Relaxed point defects in InSe (P-3m1)

Each is one defect in a periodic cell, named by the atoms that it adds and removes. Nearby atoms may have rearranged, and its site needn't be the most stable one. Unless it was free, the lattice is the bulk crystal's, which may come from another functional.

One In vacancy (In35Se36), relaxed in r2SCAN+rVV10:
71
Lattice="-12.0911 0 0 6.0456 -10.4712 0 -18.1367 10.4712 16.7221" pbc="T T T"
In 0 -6.981 1.338
In -8.083 -6.911 1.361
In -4.008 -6.911 1.361
In -10.026 -3.545 1.361
In -6.046 -3.49 1.434
In -2.065 -3.545 1.361
In -7.989 -0.016 1.361
In -4.102 -0.016 1.361
Se -6.046 -8.431 2.004
Se -10.324 -1.02 2.004
Se -1.767 -1.02 2.004
Se -2.011 -8.142 2.602
Se 2.011 -8.142 2.602
Se 0 -4.659 2.602
Se -8.044 -4.644 2.738
Se -4.047 -4.644 2.738
Se -6.046 -1.183 2.738
Se -10.084 -5.822 5.717
Se -6.046 -5.838 5.673
Se -2.007 -5.822 5.717
Se -12.091 -2.318 5.656
Se -8.079 -2.317 5.673
Se -4.012 -2.317 5.673
Se -14.099 1.159 5.656
Se -10.083 1.159 5.656
Se -6.046 1.172 5.717
In -14.091 -3.477 6.945
In -10.091 -3.477 6.945
In -6.046 -3.49 6.899
In -16.102 0.006 6.945
In -12.091 0 6.94
In -8.08 0.006 6.945
In -14.102 3.471 6.945
In -10.08 3.471 6.945
In -18.137 3.49 6.991
In -14.102 -3.47 9.738
In -10.08 -3.47 9.738
In -6.046 -3.49 9.692
In -16.102 -0.006 9.738
In -12.091 0 9.742
In -8.08 -0.006 9.738
In -14.091 3.477 9.738
In -10.091 3.477 9.738
In -18.137 3.49 9.784
Se -18.137 -1.172 10.966
Se -14.099 -1.159 11.027
Se -10.084 -1.159 11.027
Se -20.17 2.316 11.01
Se -16.103 2.316 11.01
Se -12.091 2.318 11.027
Se -22.175 5.822 10.966
Se -18.137 5.838 11.01
Se -14.099 5.822 10.966
Se -18.137 1.183 13.945
Se -20.135 4.644 13.945
Se -16.138 4.644 13.945
Se -24.182 4.659 14.08
Se -26.193 8.142 14.08
Se -22.172 8.142 14.08
Se -22.416 1.02 14.681
Se -13.857 1.02 14.681
Se -18.137 8.432 14.681
In -18.137 3.49 15.248
In -20.08 0.016 15.321
In -16.193 0.016 15.321
In -22.118 3.544 15.321
In -14.156 3.544 15.321
In -20.174 6.911 15.321
In -16.099 6.911 15.321
In -24.182 6.981 15.344
In -12.091 0 16.706
